Relaxed structures from a DFT study of RuO4 adsorbed on fluorinated monoclinic HfO2(-111), with 18.3 F per nm²

They can include metastable forms and reference structures, such as a clean host or a free molecule. Learned potentials proposed many of the starting structures, and made any amorphous part.

A slab (F48Hf36O52Ru), relaxed in r2SCAN+rVV10 with the first 48 atoms held:
137
Lattice="11.8704 0 0 -4.9449 11.0328 0 0 0 28" pbc="T T F"
F 9.338 1.95 5.002
F 3.736 5.632 5
F -1.868 9.308 5
F 6.496 1.331 5.55
F 0.893 5.012 5.549
F 7.156 8.689 5.55
F 2.478 2.905 5.79
F 8.741 6.584 5.793
F 3.136 10.257 5.793
F -0.059 2.375 5.91
F 6.208 6.051 5.912
F 0.603 9.726 5.913
F 7.902 3.656 6.112
F 2.297 7.333 6.113
F -3.308 11.009 6.113
F 10.588 0.273 6.436
F 4.982 3.952 6.436
F -0.624 7.63 6.437
O 4.238 0.622 6.831
Hf 9.644 2.478 6.787
O -1.368 4.301 6.831
Hf 4.039 6.155 6.787
O 4.898 7.978 6.832
Hf -1.566 9.832 6.787
Hf 6.326 0.195 7.047
Hf 0.721 3.875 7.045
Hf 6.986 7.552 7.046
Hf 3.796 2.488 7.232
Hf -1.809 6.166 7.234
Hf 4.457 9.844 7.234
F 8.348 0.873 7.5
F 2.743 4.551 7.499
F -2.862 8.229 7.502
Hf 0.484 0.349 7.714
Hf 6.749 4.027 7.713
Hf 1.143 7.705 7.713
F 1.806 2.053 7.871
O 5.873 2.157 7.941
F 8.072 5.729 7.873
O 0.267 5.835 7.941
F 2.467 9.407 7.875
O 6.533 9.512 7.942
O -0.677 2.062 8.205
O 5.588 5.74 8.205
O -0.017 9.419 8.206
O 8.494 3.226 8.455
O 2.889 6.904 8.455
O -2.716 10.583 8.455
O 3.812 2.911 9.183
O -1.793 6.587 9.175
O 4.475 10.273 9.167
O 6.598 0.206 9.483
O 1.008 3.89 9.505
O 7.264 7.558 9.482
O 0.211 0.252 9.817
O 6.473 3.928 9.82
O 0.876 7.601 9.817
Hf 5.5 1.977 10.113
Hf -0.117 5.66 10.112
Hf 6.169 9.326 10.087
O 4.211 0.418 10.281
Hf -0.285 2.323 10.303
O -1.401 4.101 10.261
Hf 5.977 5.994 10.294
O 4.863 7.778 10.251
Hf 0.364 9.667 10.287
O 9.642 1.686 10.546
Hf 8.531 3.469 10.515
O 4.024 5.362 10.54
Hf 2.932 7.154 10.495
O -1.584 9.04 10.509
Hf -2.684 10.819 10.509
Hf 8.351 0.13 10.705
Hf 2.762 3.788 10.738
Hf -2.848 7.483 10.731
O 1.766 1.845 10.989
O 8.032 5.527 10.978
O 2.416 9.207 10.98
O 7.253 1.901 11.335
O -3.971 9.255 11.338
O 1.642 5.582 11.37
O 5.085 10.201 11.629
O 4.427 2.839 11.69
O -1.15 6.561 11.66
O -0.224 2.643 12.346
O 6.02 6.298 12.33
O 0.37 9.856 12.346
O 2.616 0.006 12.592
O 8.887 3.717 12.618
O 3.258 7.393 12.604
O 3.028 10.962 12.836
F 0.135 0.081 12.915
O 2.382 3.597 12.9
F 6.423 3.761 12.91
O -3.247 7.307 12.862
Hf 1.486 1.746 13.077
Hf 7.742 5.451 13.062
Hf 2.125 9.124 13.074
F 0.817 7.372 13.168
F 5.544 1.173 13.313
F 6.142 8.594 13.32
F -0.116 5.004 13.434
Hf 2.022 5.587 13.587
Hf 5.083 10.635 13.568
Hf 7.586 1.903 13.729
Hf 4.502 3.274 13.672
Hf -1.224 6.984 13.67
Hf -3.696 9.298 13.728
O 4.064 5.178 13.777
O 9.681 1.492 13.862
Hf 4.863 7.013 14.041
O -1.641 8.885 13.962
Hf -0.757 10.673 14.033
Hf -1.388 3.341 14.06
F 3.29 1.724 14.285
F -2.426 5.473 14.382
F 3.898 9.146 14.368
F 0.359 2.157 14.688
F 6.572 5.776 14.675
F 1.013 9.567 14.694
F 2.776 6.977 14.916
F -2.964 10.806 14.89
F 6.014 2.772 14.958
F 8.438 3.308 14.954
F 6.402 10.249 15.014
F 7.548 0.702 15.213
F 1.62 4.649 15.211
F 7.999 8.142 15.224
F -0.287 6.795 15.329
F 4.454 0.161 15.84
F 5.184 7.468 15.844
O 3.91 3.622 15.897
F -1.057 3.822 15.856
O 1.697 2.419 17.105
Ru 2.986 3.456 17.336
O 2.459 4.946 17.881
O 3.979 2.802 18.514

A slab (F48Hf36O52Ru), relaxed in r2SCAN+rVV10 with the first 48 atoms held:
137
Lattice="11.8704 0 0 -4.9449 11.0328 0 0 0 28" pbc="T T F"
F 9.338 1.95 5.002
F 3.736 5.632 5
F -1.868 9.308 5
F 6.496 1.331 5.55
F 0.893 5.012 5.549
F 7.156 8.689 5.55
F 2.478 2.905 5.79
F 8.741 6.584 5.793
F 3.136 10.257 5.793
F -0.059 2.375 5.91
F 6.208 6.051 5.912
F 0.603 9.726 5.913
F 7.902 3.656 6.112
F 2.297 7.333 6.113
F -3.308 11.009 6.113
F 10.588 0.273 6.436
F 4.982 3.952 6.436
F -0.624 7.63 6.437
O 4.238 0.622 6.831
Hf 9.644 2.478 6.787
O -1.368 4.301 6.831
Hf 4.039 6.155 6.787
O 4.898 7.978 6.832
Hf -1.566 9.832 6.787
Hf 6.326 0.195 7.047
Hf 0.721 3.875 7.045
Hf 6.986 7.552 7.046
Hf 3.796 2.488 7.232
Hf -1.809 6.166 7.234
Hf 4.457 9.844 7.234
F 8.348 0.873 7.5
F 2.743 4.551 7.499
F -2.862 8.229 7.502
Hf 0.484 0.349 7.714
Hf 6.749 4.027 7.713
Hf 1.143 7.705 7.713
F 1.806 2.053 7.871
O 5.873 2.157 7.941
F 8.072 5.729 7.873
O 0.267 5.835 7.941
F 2.467 9.407 7.875
O 6.533 9.512 7.942
O -0.677 2.062 8.205
O 5.588 5.74 8.205
O -0.017 9.419 8.206
O 8.494 3.226 8.455
O 2.889 6.904 8.455
O -2.716 10.583 8.455
O 3.812 2.91 9.173
O -1.791 6.595 9.166
O 4.473 10.267 9.184
O 6.613 0.212 9.505
O 0.999 3.88 9.481
O 7.258 7.561 9.483
O 0.208 0.251 9.82
O 6.481 3.924 9.817
O 0.871 7.608 9.816
Hf 5.489 1.982 10.11
Hf -0.096 5.648 10.086
Hf 6.16 9.331 10.113
O 4.204 0.423 10.261
Hf -0.288 2.316 10.294
O -1.402 4.101 10.251
Hf 5.97 5.989 10.287
O 4.871 7.773 10.281
Hf 0.375 9.678 10.302
O 9.629 1.685 10.54
Hf 8.537 3.476 10.496
O 4.021 5.362 10.509
Hf 2.921 7.142 10.508
O -1.568 9.041 10.546
Hf -2.679 10.824 10.515
Hf 8.367 0.112 10.738
Hf 2.757 3.805 10.729
Hf -2.859 7.485 10.705
O 1.767 1.849 10.978
O 8.021 5.529 10.98
O 2.426 9.2 10.988
O 1.634 5.577 11.336
O -3.957 9.256 11.335
O 7.248 1.904 11.37
O -1.18 6.523 11.628
O 4.454 2.882 11.659
O 5.087 10.194 11.689
O -0.246 2.621 12.33
O 5.975 6.179 12.346
O 0.436 9.997 12.345
O 2.622 0.04 12.618
O 8.866 3.717 12.604
O 3.277 7.36 12.592
O -3.237 7.284 12.835
F 0.158 0.084 12.908
O 2.359 3.631 12.861
F 0.796 7.435 12.915
O 3.043 10.952 12.899
Hf 1.478 1.775 13.062
Hf 7.731 5.446 13.075
Hf 2.146 9.102 13.075
F 6.424 3.694 13.161
F -0.122 4.916 13.32
F 6.204 8.529 13.312
F 5.488 1.325 13.432
Hf 7.623 1.907 13.595
Hf -1.182 6.957 13.568
Hf 4.383 3.307 13.666
Hf 1.91 5.62 13.728
Hf -3.623 9.258 13.727
Hf 5.163 10.63 13.669
O 9.668 1.5 13.782
O -1.529 8.847 13.86
Hf -1.403 3.335 14.04
O 3.966 5.206 13.964
Hf 4.849 6.995 14.032
Hf -0.728 10.696 14.06
F 3.95 9.081 14.282
F 3.18 1.797 14.382
F -2.367 5.471 14.369
F 0.308 2.098 14.675
F 6.616 5.888 14.694
F 1.018 9.511 14.686
F 8.377 3.302 14.915
F 2.647 7.125 14.892
F 0.14 6.573 15.013
F 6.676 10.128 14.956
F -2.77 10.662 14.954
F 7.227 0.961 15.212
F 1.735 4.463 15.224
F 8.207 8.057 15.211
F 5.33 3.112 15.321
F -1.082 3.793 15.842
F 5.119 7.531 15.837
F 4.549 0.144 15.856
O 4.576 10.974 15.9
O 2.463 9.556 17.038
Ru 3.691 10.649 17.335
O 8.017 1.032 17.973
O 4.735 9.986 18.461

A slab (F48Hf36O52Ru), relaxed in r2SCAN+rVV10 with the first 48 atoms held:
137
Lattice="11.8704 0 0 -4.9449 11.0328 0 0 0 28" pbc="T T F"
F 9.338 1.95 5.002
F 3.736 5.632 5
F -1.868 9.308 5
F 6.496 1.331 5.55
F 0.893 5.012 5.549
F 7.156 8.689 5.55
F 2.478 2.905 5.79
F 8.741 6.584 5.793
F 3.136 10.257 5.793
F -0.059 2.375 5.91
F 6.208 6.051 5.912
F 0.603 9.726 5.913
F 7.902 3.656 6.112
F 2.297 7.333 6.113
F -3.308 11.009 6.113
F 10.588 0.273 6.436
F 4.982 3.952 6.436
F -0.624 7.63 6.437
O 4.238 0.622 6.831
Hf 9.644 2.478 6.787
O -1.368 4.301 6.831
Hf 4.039 6.155 6.787
O 4.898 7.978 6.832
Hf -1.566 9.832 6.787
Hf 6.326 0.195 7.047
Hf 0.721 3.875 7.045
Hf 6.986 7.552 7.046
Hf 3.796 2.488 7.232
Hf -1.809 6.166 7.234
Hf 4.457 9.844 7.234
F 8.348 0.873 7.5
F 2.743 4.551 7.499
F -2.862 8.229 7.502
Hf 0.484 0.349 7.714
Hf 6.749 4.027 7.713
Hf 1.143 7.705 7.713
F 1.806 2.053 7.871
O 5.873 2.157 7.941
F 8.072 5.729 7.873
O 0.267 5.835 7.941
F 2.467 9.407 7.875
O 6.533 9.512 7.942
O -0.677 2.062 8.205
O 5.588 5.74 8.205
O -0.017 9.419 8.206
O 8.494 3.226 8.455
O 2.889 6.904 8.455
O -2.716 10.583 8.455
O 3.812 2.911 9.182
O -1.793 6.588 9.175
O 4.475 10.273 9.166
O 6.598 0.206 9.483
O 1.008 3.89 9.504
O 7.264 7.558 9.482
O 0.211 0.252 9.817
O 6.474 3.929 9.82
O 0.876 7.601 9.817
Hf 5.5 1.977 10.112
Hf -0.116 5.66 10.111
Hf 6.169 9.326 10.087
O 4.212 0.418 10.281
Hf -0.286 2.323 10.302
O -1.401 4.101 10.26
Hf 5.977 5.994 10.294
O 4.863 7.778 10.251
Hf 0.365 9.667 10.288
O 9.642 1.686 10.546
Hf 8.531 3.469 10.514
O 4.024 5.363 10.54
Hf 2.932 7.154 10.496
O -1.584 9.04 10.509
Hf -2.684 10.819 10.509
Hf 8.351 0.13 10.705
Hf 2.761 3.789 10.737
Hf -2.848 7.483 10.73
O 1.767 1.845 10.988
O 8.032 5.527 10.978
O 2.416 9.207 10.98
O 7.253 1.901 11.334
O -3.971 9.255 11.337
O 1.643 5.582 11.37
O 5.085 10.201 11.629
O 4.427 2.84 11.687
O -1.15 6.56 11.66
O -0.224 2.643 12.344
O 6.02 6.298 12.33
O 0.37 9.857 12.347
O 2.616 0.004 12.592
O 8.887 3.717 12.618
O 3.261 7.395 12.604
O 3.029 10.962 12.835
F 0.136 0.081 12.915
O 2.383 3.598 12.898
F 6.423 3.762 12.906
O -3.246 7.308 12.861
Hf 1.485 1.747 13.074
Hf 7.743 5.452 13.062
Hf 2.126 9.123 13.075
F 0.819 7.372 13.163
F 5.544 1.174 13.311
F 6.143 8.594 13.32
F -0.116 5.002 13.433
Hf 2.019 5.584 13.597
Hf 5.084 10.634 13.568
Hf 7.587 1.903 13.726
Hf 4.503 3.274 13.668
Hf -1.222 6.984 13.667
Hf -3.695 9.298 13.728
O 4.064 5.177 13.783
O 9.682 1.492 13.859
Hf 4.862 7.013 14.04
O -1.639 8.884 13.964
Hf -0.757 10.673 14.033
Hf -1.389 3.341 14.06
F 3.289 1.725 14.28
F -2.425 5.474 14.382
F 3.898 9.149 14.369
F 0.358 2.157 14.685
F 6.573 5.776 14.675
F 1.01 9.567 14.695
F 2.775 6.98 14.916
F -2.957 10.802 14.893
F 6.017 2.773 14.955
F 8.44 3.307 14.954
F 6.406 10.251 15.013
F 7.548 0.703 15.211
F 1.624 4.641 15.214
F 8.001 8.141 15.224
F -0.276 6.789 15.322
F 4.459 0.18 15.837
F 5.186 7.473 15.841
O 3.915 3.613 15.899
F -1.057 3.821 15.856
O 1.83 2.141 17.018
Ru 3.045 3.245 17.333
O 2.408 4.641 17.996
O 4.102 2.576 18.442

A slab (F48Hf36O52Ru), relaxed in r2SCAN+rVV10 with the first 48 atoms held:
137
Lattice="11.8704 0 0 -4.9449 11.0328 0 0 0 28" pbc="T T F"
F 9.338 1.95 5.002
F 3.736 5.632 5
F -1.868 9.308 5
F 6.496 1.331 5.55
F 0.893 5.012 5.549
F 7.156 8.689 5.55
F 2.478 2.905 5.79
F 8.741 6.584 5.793
F 3.136 10.257 5.793
F -0.059 2.375 5.91
F 6.208 6.051 5.912
F 0.603 9.726 5.913
F 7.902 3.656 6.112
F 2.297 7.333 6.113
F -3.308 11.009 6.113
F 10.588 0.273 6.436
F 4.982 3.952 6.436
F -0.624 7.63 6.437
O 4.238 0.622 6.831
Hf 9.644 2.478 6.787
O -1.368 4.301 6.831
Hf 4.039 6.155 6.787
O 4.898 7.978 6.832
Hf -1.566 9.832 6.787
Hf 6.326 0.195 7.047
Hf 0.721 3.875 7.045
Hf 6.986 7.552 7.046
Hf 3.796 2.488 7.232
Hf -1.809 6.166 7.234
Hf 4.457 9.844 7.234
F 8.348 0.873 7.5
F 2.743 4.551 7.499
F -2.862 8.229 7.502
Hf 0.484 0.349 7.714
Hf 6.749 4.027 7.713
Hf 1.143 7.705 7.713
F 1.806 2.053 7.871
O 5.873 2.157 7.941
F 8.072 5.729 7.873
O 0.267 5.835 7.941
F 2.467 9.407 7.875
O 6.533 9.512 7.942
O -0.677 2.062 8.205
O 5.588 5.74 8.205
O -0.017 9.419 8.206
O 8.494 3.226 8.455
O 2.889 6.904 8.455
O -2.716 10.583 8.455
O 3.812 2.919 9.165
O -1.793 6.588 9.184
O 4.473 10.267 9.173
O 6.603 0.202 9.478
O 0.993 3.884 9.484
O 7.272 7.563 9.504
O 0.215 0.247 9.817
O 6.478 3.933 9.816
O 0.869 7.606 9.819
Hf 5.508 1.971 10.084
Hf -0.105 5.655 10.113
Hf 6.15 9.335 10.109
O 4.205 0.422 10.246
Hf -0.294 2.312 10.291
O -1.393 4.097 10.284
Hf 5.981 5.999 10.306
O 4.865 7.776 10.261
Hf 0.371 9.671 10.292
O 9.628 1.686 10.515
Hf 8.526 3.467 10.51
O 4.037 5.362 10.55
Hf 2.927 7.146 10.514
O -1.581 9.039 10.54
Hf -2.674 10.831 10.495
Hf 8.36 0.13 10.724
Hf 2.744 3.805 10.709
Hf -2.847 7.467 10.74
O 1.757 1.851 10.985
O 8.034 5.524 10.998
O 2.425 9.206 10.977
O 7.237 1.901 11.332
O 1.649 5.579 11.336
O -3.964 9.256 11.363
O 4.426 2.846 11.627
O -1.175 6.526 11.688
O 5.105 10.233 11.652
O 0.41 9.966 12.332
O -0.276 2.512 12.35
O 6.043 6.315 12.353
O 2.622 0.039 12.589
O 8.877 3.674 12.59
O 3.287 7.399 12.615
O 2.371 3.605 12.847
F 6.399 3.763 12.915
O -3.217 7.28 12.909
F 0.818 7.441 12.917
O 3.018 10.99 12.857
F 0.15 0.023 13.108
Hf 1.475 1.756 13.087
Hf 7.753 5.423 13.091
Hf 2.143 9.13 13.061
F 5.492 1.242 13.32
F -0.051 4.866 13.318
F 6.143 8.681 13.419
Hf 4.425 3.291 13.565
Hf -3.603 9.273 13.606
Hf 7.52 1.952 13.72
Hf 1.975 5.588 13.734
Hf -1.113 6.961 13.664
Hf 5.044 10.67 13.653
O -1.551 8.867 13.843
O 4.067 5.178 13.876
O 9.569 1.534 13.965
Hf -1.406 3.318 14.025
Hf -0.742 10.699 14.021
Hf 4.877 7.024 14.062
F -2.295 5.389 14.263
F 3.263 1.791 14.371
F 3.847 9.162 14.379
F 0.357 2.2 14.696
F 6.633 5.853 14.701
F 0.984 9.476 14.674
F 8.23 3.471 14.879
F 2.812 7.01 14.946
F -2.9 10.736 14.871
F 5.729 2.902 15.017
F 0.383 6.479 14.973
F 7.331 0.804 15.223
F 1.917 4.401 15.225
F 7.87 8.367 15.22
F 6.018 10.479 15.292
F -1.144 3.817 15.834
F 4.444 0.009 15.867
O -1.805 7.197 15.919
F 5.184 7.502 15.859
Ru -1.503 7.924 17.441
O 0.127 8.278 17.566
O -2.387 9.336 17.561
O -1.953 6.875 18.665
